Relaxed crystal structures

Zr8Rh3Ag (P4/mmm), relaxed in r2SCAN:
{"group": "P4/mmm", "cell": {"a": 3.298, "c": 21.861}, "sites": [["Zr", "2g", 0, 0, 0.1677], ["Zr", "2g", 0, 0, 0.3173], ["Zr", "2h", 0.5, 0.5, 0.0747], ["Zr", "2h", 0.5, 0.5, 0.4119], ["Rh", "1a", 0, 0, 0], ["Rh", "2h", 0.5, 0.5, 0.2423], ["Ag", "1b", 0, 0, 0.5]]}

ZrRh2 (Fd-3m), relaxed in r2SCAN:
{"group": "Fd-3m", "origin": 2, "cell": {"a": 7.324}, "sites": [["Zr", "8a", 0.125, 0.125, 0.125], ["Rh", "16d", 0.5, 0.5, 0.5]]}

ZrRh3 (P63/mmc), relaxed in r2SCAN:
{"group": "P6_3/mmc", "cell": {"a": 5.617, "c": 4.468}, "sites": [["Zr", "2c", "1/3", "2/3", 0.25], ["Rh", "6h", 0.8378, 0.6756, 0.25]]}
